Relaxed point defects in TiSn4O10 (P-1)

Each is one defect in a periodic cell, named by the atoms that it adds and removes. Nearby atoms may have rearranged, and its site needn't be the most stable one. Unless it was free, the lattice is the bulk crystal's, which may come from another functional.

One interstitial Fe atom (FeO80Sn32Ti8, charge +2, atomic moments summing to 3.9 μB), loosely relaxed in r2SCAN:
121
Lattice="9.4578 -5.6792 0.0118 9.4711 5.6783 -0.0092 0.011 2.6029 13.1172" pbc="T T T"
O 8.021 -4.505 0.806
O 3.305 1.131 0.764
O 8.046 1.158 0.8
O 12.731 1.172 0.815
O 3.833 -1.674 0.886
O 13.174 -1.676 0.946
O 8.53 -1.643 0.86
O 8.521 4.002 0.857
O 10.791 -3.094 1.727
O 6.143 -2.953 1.817
O 5.666 -0.167 1.848
O 15.121 -0.181 1.818
O 6.132 2.712 1.781
O 10.818 2.741 1.778
O 10.358 5.46 1.824
O 10.483 -0.247 1.886
Ti 9.239 -1.759 2.594
Ti 4.782 -1.741 2.601
Fe 11.832 -1.749 2.603
Ti 14.428 -1.74 2.618
Sn 2.377 0.946 2.564
Sn 7.101 1.092 2.615
Sn 16.566 1.09 2.615
Ti 9.425 3.921 2.598
Sn 11.829 1.234 2.662
O 3.72 2.433 3.336
O 8.539 -3.312 3.414
O 3.39 -0.572 3.427
O 8.077 -0.537 3.425
O 8.537 2.354 3.375
O 13.316 2.404 3.39
O 8.063 5.124 3.388
O 12.878 -0.414 3.489
O 10.501 -1.832 4.284
O 10.383 3.845 4.33
O 5.694 -1.831 4.358
O 1.476 0.998 4.406
O 6.161 1.015 4.425
O 15.643 0.995 4.429
O 5.683 3.818 4.353
O 10.905 1.039 4.459
Sn 9.519 -3.458 5.247
Sn 4.691 2.2 5.226
Sn 9.451 2.231 5.246
Sn 14.232 2.232 5.243
Sn 11.838 5.01 5.221
Sn 7.133 5.052 5.237
Sn 7.088 -0.632 5.261
Sn 11.831 -0.559 5.331
O 3.8 0.549 6.049
O 8.542 0.561 6.046
O 8.576 6.251 6.028
O 8.075 -2.255 6.058
O 12.752 -2.247 6.062
O 13.296 0.592 6.081
O 8.029 3.413 6.06
O 12.775 3.397 6.057
O 6.171 4.908 7.049
O 10.892 4.886 7.047
O 10.416 -3.619 7.081
O 6.163 -0.789 7.077
O 10.874 -0.788 7.099
O 5.649 2.069 7.057
O 10.402 2.058 7.069
O 15.159 2.068 7.069
Sn 7.112 -2.412 7.907
Sn 11.838 -2.412 7.922
Sn 4.738 0.414 7.9
Sn 9.456 0.43 7.908
Sn 14.222 0.432 7.916
Sn 7.08 3.277 7.896
Sn 11.833 3.276 7.899
Sn 9.478 6.089 7.888
O 3.287 1.601 8.678
O 7.997 1.606 8.666
O 12.743 1.602 8.672
O 17.483 1.599 8.677
O 8.542 -1.229 8.762
O 13.298 -1.239 8.758
O 8.548 4.438 8.752
O 13.282 4.448 8.759
O 10.836 -2.548 9.718
O 15.138 0.217 9.747
O 6.12 3.127 9.716
O 10.835 3.133 9.701
O 15.572 3.138 9.705
O 10.405 5.898 9.733
O 5.666 0.229 9.751
O 10.379 0.227 9.756
Ti 9.459 -1.359 10.484
Sn 2.373 1.493 10.498
Sn 7.128 1.492 10.503
Sn 11.827 1.505 10.489
Sn 16.553 1.504 10.501
Ti 4.766 4.31 10.476
Ti 9.478 4.331 10.481
Ti 14.217 4.344 10.489
O 8.102 -0.143 11.309
O 12.859 -0.119 11.269
O 3.819 2.776 11.255
O 8.568 2.764 11.271
O 13.261 2.771 11.255
O 17.993 2.763 11.258
O 8.115 5.56 11.28
O 12.854 5.563 11.301
O 10.369 -1.485 12.225
O 5.668 4.226 12.245
O 10.406 4.24 12.241
O 6.215 1.39 12.33
O 10.948 1.369 12.342
O 15.627 1.38 12.342
O 15.101 4.215 12.252
O 10.943 7.088 12.325
Sn 11.855 -0.363 12.999
Sn 7.091 -0.292 13.085
Sn 4.766 2.559 13.088
Sn 9.524 2.592 13.108
Sn 14.151 2.566 13.093
Sn 7.14 5.393 13.059
Sn 11.86 5.429 13.091
Sn 9.453 8.234 13.08

One interstitial Fe atom (FeO80Sn32Ti8, charge +4, atomic moments summing to 3.9 μB), loosely relaxed in r2SCAN:
121
Lattice="9.4578 -5.6792 0.0118 9.4711 5.6783 -0.0092 0.011 2.6029 13.1172" pbc="T T T"
O 8.029 -4.503 0.823
O 3.304 1.146 0.793
O 8.087 1.142 0.826
O 12.721 1.155 0.832
O 3.836 -1.675 0.906
O 8.546 -1.643 0.871
O 8.517 3.995 0.869
O 13.121 -1.681 1.054
O 10.853 -2.991 1.806
O 6.179 -2.936 1.834
O 15.11 -0.174 1.821
O 6.154 2.705 1.765
O 10.804 2.743 1.768
O 10.34 5.491 1.838
O 10.563 -0.354 1.943
O 5.671 -0.157 1.855
Ti 4.804 -1.74 2.605
Ti 9.121 -1.746 2.614
Fe 11.843 -1.746 2.61
Ti 14.562 -1.75 2.616
Sn 2.393 0.901 2.579
Sn 7.108 1.093 2.621
Sn 16.573 1.092 2.623
Ti 9.415 3.924 2.604
Sn 11.826 1.283 2.665
O 3.659 2.533 3.303
O 8.563 -3.316 3.427
O 12.83 -0.511 3.432
O 8.543 2.348 3.383
O 13.345 2.378 3.394
O 8.038 5.109 3.389
O 3.416 -0.573 3.454
O 8.069 -0.525 3.455
O 10.565 -1.829 4.202
O 10.393 3.848 4.326
O 5.711 -1.82 4.362
O 1.499 1.017 4.41
O 6.137 1.035 4.417
O 10.918 1.026 4.447
O 15.649 0.995 4.428
O 5.679 3.821 4.36
Sn 11.842 5.014 5.241
Sn 9.534 -3.458 5.269
Sn 7.06 -0.6 5.305
Sn 4.689 2.22 5.264
Sn 9.458 2.244 5.257
Sn 14.255 2.251 5.259
Sn 7.15 5.073 5.263
Sn 11.811 -0.537 5.382
O 8.547 0.571 6.045
O 8.595 6.26 6.035
O 8.095 -2.232 6.052
O 12.733 -2.236 6.062
O 3.804 0.562 6.057
O 13.319 0.583 6.052
O 8.029 3.42 6.062
O 12.784 3.399 6.061
O 10.432 -3.614 7.089
O 6.157 -0.791 7.105
O 10.847 -0.802 7.112
O 10.422 2.045 7.061
O 5.656 2.072 7.07
O 15.179 2.062 7.069
O 6.169 4.904 7.05
O 10.892 4.884 7.053
Sn 7.128 -2.416 7.915
Sn 11.84 -2.406 7.95
Sn 4.737 0.423 7.92
Sn 9.454 0.441 7.924
Sn 14.233 0.435 7.92
Sn 7.089 3.282 7.903
Sn 11.84 3.277 7.902
Sn 9.49 6.095 7.903
O 3.294 1.612 8.695
O 7.997 1.61 8.673
O 12.753 1.601 8.665
O 17.495 1.603 8.69
O 8.545 -1.222 8.778
O 13.301 -1.231 8.766
O 8.559 4.438 8.756
O 13.281 4.452 8.769
O 10.836 -2.544 9.743
O 15.152 0.212 9.75
O 6.125 3.125 9.723
O 10.84 3.125 9.701
O 15.572 3.138 9.709
O 10.423 5.893 9.741
O 5.67 0.23 9.766
O 10.389 0.227 9.769
Ti 9.455 -1.359 10.487
Sn 2.381 1.497 10.514
Sn 7.133 1.491 10.512
Sn 11.84 1.504 10.485
Sn 16.549 1.511 10.511
Ti 4.794 4.307 10.47
Ti 9.499 4.331 10.468
Ti 14.219 4.347 10.48
O 8.116 -0.135 11.324
O 12.902 -0.093 11.28
O 3.813 2.794 11.277
O 8.569 2.766 11.271
O 13.256 2.773 11.267
O 17.985 2.775 11.272
O 8.137 5.573 11.269
O 12.867 5.57 11.313
O 10.36 -1.477 12.272
O 6.228 1.386 12.347
O 5.68 4.215 12.263
O 10.416 4.224 12.25
O 15.098 4.207 12.263
O 10.947 7.086 12.34
O 10.98 1.361 12.365
O 15.617 1.357 12.366
Sn 11.882 -0.386 12.961
Sn 7.182 5.362 13.029
Sn 7.086 -0.312 13.076
Sn 4.769 2.549 13.089
Sn 9.533 2.573 13.078
Sn 14.151 2.572 13.086
Sn 11.866 5.422 13.086
Sn 9.445 8.22 13.079

One interstitial Fe atom (FeO80Sn32Ti8), loosely relaxed in r2SCAN:
121
Lattice="9.4578 -5.6792 0.0118 9.4711 5.6783 -0.0092 0.011 2.6029 13.1172" pbc="T T T"
Sn 4.781 -0.103 0.045
O 7.954 1.139 0.74
O 3.027 1.211 0.686
O 7.998 -4.537 0.78
O 13.265 -1.69 0.802
O 12.703 1.138 0.754
O 8.646 3.997 0.826
O 3.833 -1.713 0.9
O 8.58 -1.67 0.856
Fe 4.657 2.14 1.128
O 6.121 -3.001 1.796
O 15.101 -0.14 1.827
O 10.873 2.742 1.821
O 6.299 2.797 1.829
O 10.33 5.523 1.85
O 10.814 -2.899 1.864
O 10.349 -0.135 1.853
O 5.771 -0.33 2.082
Ti 4.754 -1.781 2.636
Ti 9.462 -1.723 2.632
Ti 14.222 -1.648 2.625
Sn 2.286 1.077 2.609
Sn 7.168 1.065 2.633
Sn 11.834 1.096 2.618
Sn 16.577 1.092 2.619
Ti 9.498 3.932 2.623
O 3.964 2.214 3.131
O 8.556 -3.329 3.383
O 3.304 -0.572 3.372
O 12.762 -0.596 3.383
O 8.599 2.339 3.358
O 13.305 2.287 3.399
O 8.075 5.095 3.374
O 8.134 -0.549 3.451
O 5.644 -1.87 4.423
O 10.373 -1.838 4.381
O 5.622 3.84 4.376
O 10.372 3.853 4.368
O 1.5 1.033 4.471
O 6.27 1.036 4.476
O 10.938 1.008 4.456
O 15.679 0.978 4.45
Sn 9.461 -3.482 5.244
Sn 7.099 -0.685 5.229
Sn 11.834 -0.672 5.225
Sn 4.754 2.174 5.188
Sn 9.466 2.185 5.235
Sn 14.203 2.164 5.235
Sn 7.124 4.996 5.213
Sn 11.874 4.999 5.195
O 12.73 -2.349 6.001
O 3.859 0.518 6.01
O 8.569 0.511 6.041
O 13.3 0.496 6.039
O 8.014 3.361 6.05
O 12.753 3.362 6.046
O 8.582 6.197 6.02
O 8.018 -2.311 6.064
O 10.938 4.926 7.045
O 10.372 -3.591 7.097
O 6.187 -0.763 7.08
O 10.928 -0.772 7.074
O 5.628 2.099 7.082
O 10.375 2.086 7.081
O 15.105 2.065 7.084
O 6.201 4.918 7.064
Sn 7.08 -2.412 7.895
Sn 11.841 -2.404 7.899
Sn 4.743 0.421 7.885
Sn 9.47 0.415 7.884
Sn 14.198 0.402 7.9
Sn 7.078 3.289 7.918
Sn 11.833 3.289 7.883
Sn 9.488 6.097 7.88
O 7.984 1.596 8.647
O 12.719 1.601 8.634
O 17.456 1.588 8.65
O 8.555 -1.248 8.734
O 3.268 1.593 8.656
O 8.586 4.435 8.731
O 13.296 4.451 8.74
O 13.293 -1.24 8.758
O 10.875 -2.511 9.732
O 5.637 0.267 9.749
O 10.356 0.262 9.737
O 10.87 3.173 9.709
O 15.596 3.18 9.707
O 10.403 5.936 9.74
O 15.073 0.291 9.761
O 6.155 3.207 9.778
Ti 9.444 -1.345 10.469
Sn 2.401 1.526 10.503
Sn 7.117 1.511 10.486
Sn 11.841 1.511 10.459
Sn 16.548 1.517 10.476
Ti 9.497 4.345 10.476
Ti 14.212 4.363 10.493
Ti 4.697 4.379 10.557
O 18.043 2.744 11.214
O 8.578 2.778 11.233
O 13.307 2.762 11.222
O 8.085 5.55 11.234
O 8.077 -0.142 11.274
O 12.711 -0.137 11.29
O 3.892 2.767 11.265
O 12.826 5.556 11.297
O 10.269 -1.384 12.247
O 15.106 4.284 12.232
O 6.279 1.423 12.338
O 10.913 1.512 12.294
O 10.346 4.309 12.258
O 10.985 7.141 12.336
O 15.757 1.508 12.36
O 5.488 4.57 12.394
Sn 7.136 -0.262 13.115
Sn 11.652 -0.169 13.089
Sn 9.453 2.624 13.107
Sn 14.213 2.612 13.08
Sn 18.935 2.595 13.084
Sn 11.844 5.441 13.111
Sn 7.228 5.483 13.067

One interstitial Fe atom (FeO80Sn32Ti8, charge +1, atomic moments summing to 3 μB), loosely relaxed in r2SCAN:
121
Lattice="9.4578 -5.6792 0.0118 9.4711 5.6783 -0.0092 0.011 2.6029 13.1172" pbc="T T T"
O 8.017 -4.504 0.812
O 3.299 1.137 0.773
O 8.043 1.159 0.807
O 12.734 1.18 0.827
O 3.83 -1.668 0.884
O 13.169 -1.667 0.936
O 8.532 -1.642 0.861
O 8.519 4.004 0.86
O 10.785 -3.103 1.728
O 6.143 -2.953 1.824
O 15.121 -0.176 1.826
O 6.124 2.701 1.784
O 10.82 2.745 1.789
O 10.359 5.465 1.825
O 5.667 -0.165 1.854
O 10.481 -0.23 1.887
Ti 9.261 -1.76 2.604
Ti 4.78 -1.743 2.608
Fe 11.824 -1.748 2.613
Ti 14.402 -1.749 2.622
Sn 2.374 0.944 2.58
Sn 7.1 1.09 2.625
Sn 16.561 1.088 2.625
Ti 9.424 3.922 2.608
Sn 11.826 1.237 2.67
O 8.536 -3.32 3.428
O 3.385 -0.575 3.436
O 8.083 -0.533 3.44
O 8.534 2.348 3.39
O 3.711 2.417 3.362
O 13.31 2.398 3.409
O 8.061 5.124 3.401
O 12.879 -0.409 3.507
O 10.498 -1.841 4.313
O 5.693 -1.836 4.376
O 1.466 0.988 4.418
O 6.161 1.009 4.438
O 15.644 0.993 4.443
O 5.677 3.812 4.372
O 10.383 3.836 4.352
O 10.906 1.031 4.472
Sn 4.691 2.195 5.236
Sn 7.123 5.039 5.242
Sn 11.837 5.006 5.228
Sn 9.514 -3.469 5.259
Sn 7.089 -0.64 5.268
Sn 11.83 -0.569 5.346
Sn 9.447 2.223 5.255
Sn 14.233 2.229 5.255
O 8.569 6.241 6.035
O 8.074 -2.262 6.065
O 12.755 -2.251 6.075
O 3.797 0.545 6.058
O 8.54 0.555 6.056
O 13.294 0.589 6.09
O 8.026 3.407 6.069
O 12.774 3.394 6.066
O 10.412 -3.618 7.091
O 6.164 -0.785 7.086
O 10.874 -0.782 7.112
O 5.647 2.072 7.069
O 10.399 2.063 7.08
O 15.155 2.072 7.082
O 6.17 4.91 7.06
O 10.893 4.89 7.057
Sn 7.111 -2.407 7.911
Sn 11.835 -2.408 7.926
Sn 4.736 0.414 7.904
Sn 9.455 0.431 7.913
Sn 14.219 0.433 7.923
Sn 7.081 3.28 7.903
Sn 11.832 3.28 7.906
Sn 9.476 6.092 7.891
O 3.284 1.604 8.682
O 7.997 1.609 8.671
O 12.74 1.605 8.679
O 17.48 1.602 8.682
O 8.543 -1.226 8.764
O 13.295 -1.235 8.759
O 8.549 4.443 8.753
O 13.282 4.451 8.759
O 10.839 -2.546 9.724
O 6.122 3.129 9.72
O 10.838 3.135 9.708
O 15.577 3.14 9.711
O 10.403 5.905 9.734
O 5.663 0.233 9.751
O 10.379 0.233 9.758
O 15.137 0.224 9.75
Ti 9.457 -1.357 10.494
Sn 2.373 1.493 10.502
Sn 7.125 1.492 10.504
Sn 11.829 1.506 10.498
Sn 16.554 1.503 10.508
Ti 4.763 4.311 10.487
Ti 9.477 4.333 10.495
Ti 14.215 4.343 10.502
O 8.099 -0.141 11.313
O 12.852 -0.122 11.273
O 3.818 2.77 11.264
O 8.567 2.76 11.276
O 13.262 2.77 11.265
O 17.994 2.76 11.263
O 8.11 5.557 11.287
O 12.847 5.561 11.308
O 10.369 -1.483 12.233
O 10.406 4.242 12.248
O 6.215 1.392 12.332
O 10.94 1.37 12.343
O 15.628 1.382 12.347
O 5.667 4.228 12.252
O 15.105 4.222 12.261
O 10.94 7.086 12.328
Sn 11.852 -0.353 13.004
Sn 7.096 -0.284 13.097
Sn 4.767 2.563 13.099
Sn 9.522 2.595 13.117
Sn 14.155 2.573 13.105
Sn 7.135 5.398 13.072
Sn 11.858 5.43 13.104
Sn 9.45 8.235 13.088

One interstitial Fe atom (FeO80Sn32Ti8, charge +3, atomic moments summing to 4.8 μB), loosely relaxed in r2SCAN:
121
Lattice="9.4578 -5.6792 0.0118 9.4711 5.6783 -0.0092 0.011 2.6029 13.1172" pbc="T T T"
O 8.021 -4.504 0.818
O 3.298 1.135 0.782
O 8.061 1.147 0.818
O 12.719 1.155 0.826
O 3.832 -1.679 0.9
O 8.515 -1.643 0.859
O 8.516 3.993 0.864
O 13.148 -1.679 1.027
O 10.789 -3.067 1.758
O 6.16 -2.942 1.832
O 15.121 -0.175 1.815
O 6.151 2.716 1.779
O 10.807 2.728 1.781
O 10.347 5.461 1.834
O 10.504 -0.32 1.919
O 5.663 -0.157 1.854
Ti 9.123 -1.765 2.594
Ti 4.782 -1.736 2.61
Fe 11.834 -1.747 2.607
Ti 14.544 -1.733 2.635
Sn 2.368 0.934 2.571
Sn 7.1 1.091 2.622
Sn 16.565 1.09 2.623
Ti 9.42 3.916 2.602
Sn 11.834 1.247 2.672
O 3.698 2.5 3.32
O 8.537 -3.317 3.432
O 3.396 -0.56 3.44
O 8.056 -0.54 3.442
O 8.535 2.344 3.384
O 13.323 2.404 3.397
O 8.042 5.111 3.39
O 12.877 -0.44 3.478
O 10.525 -1.831 4.223
O 10.38 3.848 4.331
O 5.696 -1.822 4.368
O 1.485 1.014 4.415
O 6.144 1.026 4.424
O 15.64 0.993 4.432
O 5.694 3.818 4.37
O 10.907 1.033 4.458
Sn 4.681 2.209 5.244
Sn 11.835 5.012 5.231
Sn 9.531 -3.445 5.264
Sn 7.062 -0.612 5.294
Sn 11.831 -0.546 5.35
Sn 9.452 2.237 5.256
Sn 14.236 2.241 5.255
Sn 7.149 5.069 5.262
O 8.537 0.566 6.048
O 8.588 6.266 6.035
O 8.08 -2.239 6.058
O 12.738 -2.243 6.062
O 3.798 0.554 6.055
O 13.303 0.594 6.081
O 8.03 3.419 6.068
O 12.774 3.4 6.062
O 10.422 -3.613 7.091
O 6.154 -0.789 7.101
O 10.858 -0.794 7.097
O 5.646 2.072 7.065
O 10.406 2.053 7.071
O 15.167 2.067 7.073
O 6.17 4.911 7.058
O 10.889 4.887 7.053
Sn 7.116 -2.414 7.916
Sn 11.836 -2.402 7.939
Sn 4.731 0.421 7.915
Sn 9.453 0.434 7.916
Sn 14.224 0.436 7.925
Sn 7.08 3.279 7.903
Sn 11.831 3.275 7.904
Sn 9.482 6.093 7.901
O 3.284 1.609 8.69
O 7.993 1.606 8.673
O 12.744 1.603 8.676
O 17.485 1.6 8.688
O 8.541 -1.227 8.771
O 13.294 -1.232 8.769
O 8.551 4.437 8.757
O 13.274 4.451 8.768
O 10.83 -2.549 9.732
O 6.118 3.127 9.724
O 10.833 3.125 9.707
O 15.568 3.137 9.711
O 10.411 5.893 9.741
O 5.661 0.229 9.764
O 10.378 0.224 9.765
O 15.137 0.215 9.757
Ti 9.452 -1.364 10.489
Sn 2.372 1.493 10.511
Sn 7.126 1.491 10.512
Sn 11.827 1.497 10.491
Sn 16.545 1.507 10.51
Ti 4.772 4.308 10.481
Ti 9.485 4.325 10.476
Ti 14.21 4.344 10.487
O 8.099 -0.144 11.318
O 12.872 -0.11 11.293
O 3.811 2.782 11.268
O 8.565 2.762 11.279
O 13.251 2.766 11.264
O 17.982 2.765 11.27
O 8.122 5.564 11.273
O 12.855 5.563 11.312
O 10.359 -1.489 12.243
O 6.21 1.383 12.339
O 5.67 4.218 12.26
O 10.406 4.231 12.252
O 15.086 4.2 12.263
O 10.941 7.084 12.337
O 10.959 1.364 12.361
O 15.617 1.362 12.359
Sn 11.849 -0.378 12.997
Sn 7.163 5.371 13.041
Sn 7.07 -0.311 13.076
Sn 4.759 2.553 13.093
Sn 9.529 2.584 13.103
Sn 14.137 2.554 13.091
Sn 11.858 5.423 13.096
Sn 9.446 8.225 13.084

One interstitial Fe atom (FeO80Sn32Ti8, charge +4, atomic moments summing to 3.9 μB), relaxed in HSE06:
121
Lattice="9.4578 -5.6792 0.0118 9.4711 5.6783 -0.0092 0.011 2.6029 13.1172" pbc="T T T"
O 8.022 -4.503 0.823
O 3.294 1.143 0.791
O 8.083 1.142 0.823
O 12.723 1.16 0.835
O 3.842 -1.673 0.904
O 8.547 -1.638 0.882
O 8.524 3.995 0.866
O 13.118 -1.683 1.057
O 10.86 -2.988 1.81
O 6.178 -2.938 1.837
O 15.11 -0.189 1.824
O 6.16 2.705 1.768
O 10.813 2.744 1.775
O 10.341 5.488 1.838
O 10.569 -0.362 1.947
O 5.669 -0.16 1.86
Ti 14.564 -1.762 2.609
Ti 4.802 -1.74 2.604
Ti 9.12 -1.736 2.619
Fe 11.843 -1.747 2.609
Sn 2.391 0.897 2.577
Sn 7.109 1.092 2.621
Sn 16.573 1.091 2.622
Ti 9.416 3.923 2.603
Sn 11.828 1.286 2.667
O 3.655 2.538 3.298
O 8.564 -3.302 3.425
O 3.407 -0.574 3.449
O 12.823 -0.515 3.428
O 8.547 2.349 3.379
O 13.345 2.38 3.394
O 8.04 5.11 3.386
O 8.066 -0.527 3.453
O 10.569 -1.829 4.198
O 5.677 3.816 4.348
O 10.387 3.845 4.329
O 5.704 -1.819 4.365
O 1.497 1.009 4.407
O 6.141 1.033 4.418
O 10.926 1.028 4.449
O 15.655 0.993 4.427
Sn 11.843 5.013 5.241
Sn 9.535 -3.463 5.267
Sn 7.06 -0.605 5.307
Sn 4.692 2.223 5.268
Sn 9.455 2.243 5.256
Sn 14.253 2.249 5.258
Sn 7.154 5.072 5.26
Sn 11.814 -0.537 5.382
O 8.546 0.57 6.045
O 8.597 6.26 6.035
O 8.093 -2.236 6.051
O 12.737 -2.232 6.062
O 3.806 0.567 6.055
O 13.317 0.583 6.053
O 8.026 3.42 6.06
O 12.782 3.401 6.061
O 6.174 4.906 7.049
O 10.43 -3.611 7.086
O 6.161 -0.789 7.105
O 10.855 -0.793 7.11
O 10.414 2.049 7.063
O 5.654 2.075 7.073
O 15.173 2.064 7.071
O 10.9 4.888 7.056
Sn 7.126 -2.414 7.916
Sn 11.839 -2.403 7.95
Sn 4.734 0.426 7.92
Sn 9.451 0.444 7.925
Sn 14.231 0.436 7.92
Sn 7.093 3.286 7.905
Sn 11.84 3.277 7.902
Sn 9.491 6.1 7.904
O 3.289 1.616 8.697
O 7.996 1.614 8.677
O 12.753 1.607 8.669
O 17.493 1.608 8.691
O 8.55 -1.222 8.779
O 13.306 -1.23 8.765
O 8.566 4.442 8.756
O 13.286 4.453 8.768
O 10.84 -2.541 9.743
O 15.145 0.214 9.75
O 6.129 3.13 9.724
O 10.847 3.129 9.703
O 15.576 3.139 9.712
O 10.417 5.896 9.742
O 5.662 0.228 9.766
O 10.383 0.228 9.768
Ti 9.455 -1.358 10.486
Sn 2.382 1.499 10.517
Sn 7.131 1.489 10.513
Sn 11.841 1.503 10.486
Sn 16.55 1.51 10.512
Ti 4.796 4.306 10.468
Ti 9.503 4.332 10.465
Ti 14.217 4.346 10.478
O 8.109 -0.138 11.326
O 12.888 -0.104 11.279
O 3.823 2.792 11.277
O 8.574 2.765 11.268
O 13.262 2.77 11.27
O 17.993 2.774 11.271
O 8.13 5.568 11.268
O 12.858 5.564 11.311
O 10.36 -1.478 12.272
O 6.229 1.383 12.345
O 5.678 4.215 12.265
O 10.411 4.219 12.254
O 15.093 4.207 12.264
O 10.946 7.081 12.337
O 10.974 1.355 12.359
O 15.617 1.357 12.364
Sn 11.878 -0.389 12.959
Sn 7.182 5.363 13.026
Sn 7.081 -0.314 13.075
Sn 4.773 2.55 13.091
Sn 9.531 2.57 13.071
Sn 14.151 2.576 13.087
Sn 11.864 5.421 13.086
Sn 9.448 8.221 13.079

One interstitial Fe atom (FeO80Sn32Ti8, charge +3, atomic moments summing to 4.8 μB), relaxed in HSE06:
121
Lattice="9.4578 -5.6792 0.0118 9.4711 5.6783 -0.0092 0.011 2.6029 13.1172" pbc="T T T"
O 8.014 -4.505 0.819
O 3.293 1.13 0.779
O 8.059 1.147 0.817
O 12.721 1.161 0.831
O 3.837 -1.677 0.899
O 8.517 -1.64 0.871
O 8.522 3.992 0.861
O 13.146 -1.676 1.029
O 10.801 -3.073 1.753
O 6.16 -2.944 1.836
O 15.118 -0.188 1.821
O 6.155 2.717 1.782
O 10.816 2.728 1.788
O 10.345 5.455 1.834
O 10.506 -0.326 1.92
O 5.661 -0.16 1.859
Ti 9.121 -1.756 2.598
Ti 4.778 -1.736 2.61
Fe 11.834 -1.747 2.606
Ti 14.545 -1.744 2.63
Sn 2.364 0.931 2.568
Sn 7.1 1.091 2.621
Sn 16.565 1.09 2.622
Ti 9.422 3.914 2.601
Sn 11.837 1.25 2.677
O 3.696 2.506 3.32
O 8.54 -3.306 3.429
O 3.387 -0.56 3.435
O 8.052 -0.543 3.44
O 8.537 2.346 3.381
O 13.324 2.408 3.399
O 8.042 5.113 3.388
O 12.864 -0.435 3.483
O 10.528 -1.834 4.222
O 10.374 3.847 4.334
O 5.689 -1.821 4.37
O 1.483 1.006 4.411
O 6.146 1.023 4.423
O 15.647 0.993 4.432
O 5.691 3.815 4.359
O 10.91 1.036 4.46
Sn 4.68 2.209 5.245
Sn 11.835 5.011 5.231
Sn 9.534 -3.448 5.263
Sn 7.06 -0.616 5.297
Sn 9.448 2.236 5.255
Sn 14.239 2.241 5.257
Sn 7.153 5.07 5.26
Sn 11.834 -0.542 5.35
O 8.534 0.568 6.048
O 8.591 6.266 6.035
O 8.079 -2.241 6.056
O 12.741 -2.238 6.064
O 3.8 0.558 6.053
O 13.303 0.597 6.083
O 8.026 3.421 6.065
O 12.772 3.402 6.062
O 10.42 -3.609 7.088
O 6.156 -0.786 7.101
O 10.866 -0.785 7.096
O 5.644 2.074 7.065
O 10.398 2.056 7.072
O 15.164 2.07 7.075
O 6.175 4.912 7.056
O 10.895 4.89 7.056
Sn 7.116 -2.412 7.917
Sn 11.835 -2.399 7.939
Sn 4.728 0.424 7.915
Sn 9.45 0.436 7.917
Sn 14.224 0.437 7.925
Sn 7.082 3.281 7.904
Sn 11.83 3.276 7.904
Sn 9.483 6.098 7.902
O 3.281 1.613 8.692
O 7.991 1.61 8.677
O 12.744 1.608 8.678
O 17.483 1.604 8.689
O 8.546 -1.227 8.77
O 13.299 -1.231 8.769
O 8.558 4.439 8.757
O 13.279 4.451 8.767
O 10.835 -2.546 9.732
O 6.123 3.13 9.725
O 10.84 3.129 9.709
O 15.571 3.139 9.714
O 10.406 5.895 9.741
O 5.653 0.227 9.765
O 10.374 0.224 9.763
O 15.131 0.217 9.757
Ti 9.452 -1.363 10.488
Sn 2.373 1.494 10.512
Sn 7.126 1.49 10.513
Sn 11.829 1.495 10.492
Sn 16.545 1.506 10.511
Ti 4.775 4.306 10.479
Ti 9.488 4.326 10.474
Ti 14.208 4.343 10.486
O 8.093 -0.147 11.321
O 12.861 -0.121 11.291
O 3.823 2.78 11.268
O 8.571 2.761 11.278
O 13.256 2.762 11.267
O 17.988 2.764 11.268
O 8.116 5.559 11.271
O 12.847 5.557 11.311
O 10.357 -1.492 12.241
O 6.212 1.379 12.339
O 5.67 4.216 12.261
O 10.402 4.227 12.255
O 15.081 4.199 12.264
O 10.94 7.079 12.335
O 10.955 1.357 12.355
O 15.616 1.361 12.358
Sn 11.846 -0.384 12.992
Sn 7.164 5.372 13.037
Sn 7.066 -0.315 13.077
Sn 4.764 2.553 13.095
Sn 9.531 2.582 13.1
Sn 14.136 2.556 13.092
Sn 11.857 5.421 13.096
Sn 9.445 8.224 13.083
